Relaxed structures: R-3m PdCoO2(01-12) on Fd-3m ZnFe2O4(110)

3 cells of PdCoO2(01-12) on 1 of ZnFe2O4(110), with [01-1-1] along [1-10]; the film is strained by −0.1% and −3.4% in the plane and +1.9% along its normal. The learned potential PET-MAD placed the film on the substrate, for up to three pairs of terminations. DFT then relaxed up to 6 Å on each side of the interface, with the rest of the substrate held and the rest of the film rigid, and the same atoms of each slab alone.

The interface (15 Co, 32 Fe, 94 O, 15 Pd and 16 Zn atoms), relaxed in r2SCAN+rVV10:
172
Lattice="5.9218 0 0 0 8.4461 0 0 0 50.4" pbc="T T F"
O 1.482 0.347 7.525
Fe 1.484 2.044 7.932
O 1.481 3.943 7.881
Zn 1.483 7.439 8.886
O 0.075 2.313 9.248
O 2.887 2.312 9.25
O 2.994 6.181 9.19
O 5.892 6.183 9.19
Fe 0.138 4.343 9.276
Fe 2.823 4.342 9.278
Zn 4.442 1.291 9.507
O 4.442 4.304 10.358
Fe 4.442 6.396 10.415
O 1.48 4.085 10.641
O 1.481 0.14 10.736
Fe 1.48 2.103 10.71
O 4.442 8.334 10.732
O 0.105 1.994 12.1
O 2.855 1.993 12.1
Zn 4.441 3.189 12.054
Zn 1.48 5.397 12.129
O 3.123 6.45 12.06
O 5.76 6.45 12.06
Fe 0.014 8.406 12.081
Fe 2.947 8.405 12.081
O 1.481 0.09 13.403
O 4.441 8.356 13.403
Fe 1.481 2.111 13.522
Fe 4.441 6.335 13.522
O 1.481 4.133 13.64
O 4.441 4.313 13.64
Zn 4.441 1.056 15.002
O 0.118 2.201 15.002
O 2.842 2.201 15.002
Fe 0 4.223 15.002
Fe 2.961 4.223 15.002
O 3.079 6.245 15.002
O 5.803 6.245 15.002
Zn 1.481 7.39 15.002
O 1.481 4.133 16.364
O 4.441 4.313 16.364
Fe 1.481 2.111 16.483
Fe 4.441 6.335 16.483
O 1.481 0.09 16.601
O 4.441 8.356 16.601
Fe 0 0 17.963
Fe 2.961 0 17.963
O 0.118 2.022 17.963
O 2.842 2.022 17.963
Zn 4.441 3.167 17.963
Zn 1.481 5.279 17.963
O 3.079 6.424 17.963
O 5.803 6.424 17.963
O 1.481 0.09 19.325
O 4.441 8.356 19.325
Fe 1.481 2.111 19.444
Fe 4.441 6.335 19.444
O 1.481 4.133 19.562
O 4.441 4.313 19.562
Zn 4.441 1.056 20.924
O 0.118 2.201 20.924
O 2.842 2.201 20.924
Fe 0 4.223 20.924
Fe 2.961 4.223 20.924
O 3.079 6.245 20.924
O 5.803 6.245 20.924
Zn 1.481 7.39 20.924
O 1.481 4.133 22.286
O 4.441 4.313 22.286
Fe 1.481 2.111 22.404
Fe 4.441 6.335 22.404
O 1.481 0.09 22.523
O 4.441 8.356 22.523
Fe 0 0 23.885
Fe 2.961 0 23.885
O 0.118 2.022 23.885
O 2.842 2.022 23.885
Zn 4.441 3.167 23.885
Zn 1.481 5.279 23.885
O 3.079 6.424 23.885
O 5.803 6.424 23.885
O 1.481 0.09 25.247
O 4.441 8.356 25.247
Fe 1.481 2.111 25.365
Fe 4.441 6.335 25.365
O 1.481 4.133 25.484
O 4.441 4.313 25.484
O 5.843 6.231 26.735
Zn 4.453 1.152 26.768
Fe 2.958 4.205 26.845
O 3.059 6.237 26.8
Zn 1.49 7.401 26.833
O 0.158 2.223 26.872
O 2.832 2.227 26.863
Fe 0.011 4.196 26.86
O 4.439 4.331 28.201
Fe 4.469 6.365 28.152
O 1.507 4.162 28.313
O 4.443 8.388 28.334
O 1.587 0.081 28.443
Fe 1.562 2.214 28.529
O 5.902 6.505 29.401
Fe 0.018 0.052 29.614
Fe 3.056 0.08 29.697
O 3.069 6.505 29.741
O 0.145 1.903 29.769
O 3.026 1.94 29.794
Zn 4.565 3.118 29.774
Zn 1.425 5.35 29.909
Fe 4.523 6.106 30.868
O 5.302 4.451 31.008
O 4.975 7.943 31.165
O 1.355 0.409 32.041
O 1.26 6.01 31.987
O 1.362 3.232 32.118
Co 0.34 1.829 32.686
Co 0.236 4.586 32.676
Co 0.213 7.508 32.663
Pd 3.192 0.424 32.784
Pd 3.18 3.217 32.804
Pd 3.068 6.026 32.83
O 5.105 3.19 33.326
O 5.034 6.05 33.311
O 5.111 0.461 33.362
O 0.836 1.82 34.54
O 0.818 4.643 34.509
O 0.828 7.436 34.496
Co 5.673 0.412 35.122
Pd 2.697 1.814 35.138
Co 5.665 3.226 35.114
Co 5.65 6.043 35.101
Pd 2.679 4.629 35.159
Pd 2.684 7.453 35.152
O 4.578 1.816 35.715
O 4.567 4.63 35.714
O 4.571 7.457 35.714
O 0.29 0.408 36.939
O 0.288 3.228 36.933
O 0.287 6.041 36.922
Pd 2.159 0.408 37.518
Co 5.12 1.819 37.519
Pd 2.159 3.223 37.518
Co 5.12 4.634 37.519
Pd 2.159 6.039 37.518
Co 5.12 7.45 37.519
O 4.032 0.411 38.101
O 4.032 3.226 38.101
O 4.032 6.042 38.101
O 5.661 1.818 39.325
O 5.661 4.633 39.325
O 5.661 7.448 39.325
Co 4.577 0.41 39.922
Pd 1.613 1.818 39.894
Co 4.577 3.225 39.922
Pd 1.613 4.633 39.894
Co 4.577 6.04 39.922
Pd 1.613 7.449 39.894
O 3.49 1.818 40.49
O 3.49 4.633 40.49
O 3.49 7.448 40.49
O 5.093 0.408 41.752
O 5.093 3.224 41.752
O 5.093 6.039 41.752
Pd 1.095 0.41 42.243
Pd 1.095 3.225 42.243
Pd 1.095 6.04 42.243
Co 3.929 1.815 42.284
Co 3.929 4.631 42.284
Co 3.929 7.446 42.284
O 2.936 0.408 42.895
O 2.936 3.223 42.895
O 2.936 6.038 42.895

The strained slab of R-3m PdCoO2(01-12) alone (15 Co, 30 O and 15 Pd atoms), relaxed in r2SCAN+rVV10:
60
Lattice="5.9218 0 0 0 8.4461 0 0 0 24" pbc="T T F"
O 1.407 0.411 6.635
O 1.407 3.226 6.635
O 1.407 6.041 6.635
Co 0.403 1.818 7.236
Co 0.403 4.634 7.236
Co 0.403 7.449 7.236
Pd 3.255 0.41 7.26
Pd 3.255 3.226 7.26
Pd 3.255 6.041 7.26
O 5.169 0.411 7.783
O 5.169 3.226 7.783
O 5.169 6.042 7.783
O 0.853 1.818 9.032
O 0.853 4.633 9.032
O 0.853 7.449 9.032
Co 5.684 0.41 9.599
Pd 2.724 1.818 9.617
Co 5.684 3.226 9.599
Pd 2.724 4.633 9.617
Co 5.684 6.041 9.599
Pd 2.724 7.449 9.617
O 4.596 1.818 10.192
O 4.596 4.633 10.192
O 4.596 7.449 10.192
O 0.304 0.41 11.419
O 0.304 3.225 11.419
O 0.304 6.04 11.419
Pd 2.178 0.407 12.002
Co 5.139 1.818 12.003
Pd 2.178 3.222 12.002
Co 5.139 4.633 12.003
Pd 2.178 6.038 12.002
Co 5.139 7.449 12.003
O 4.05 0.41 12.585
O 4.05 3.225 12.585
O 4.05 6.04 12.585
O 5.679 1.817 13.81
O 5.679 4.632 13.81
O 5.679 7.447 13.81
Co 4.596 0.409 14.406
Pd 1.631 1.817 14.379
Co 4.596 3.224 14.406
Pd 1.631 4.632 14.379
Co 4.596 6.039 14.406
Pd 1.631 7.448 14.379
O 3.509 1.817 14.974
O 3.509 4.632 14.974
O 3.509 7.447 14.974
O 5.111 0.407 16.236
O 5.111 3.223 16.236
O 5.111 6.038 16.236
Pd 1.114 0.409 16.727
Pd 1.114 3.224 16.727
Pd 1.114 6.039 16.727
Co 3.947 1.814 16.768
Co 3.947 4.63 16.768
Co 3.947 7.445 16.768
O 2.954 0.407 17.379
O 2.954 3.222 17.379
O 2.954 6.037 17.379
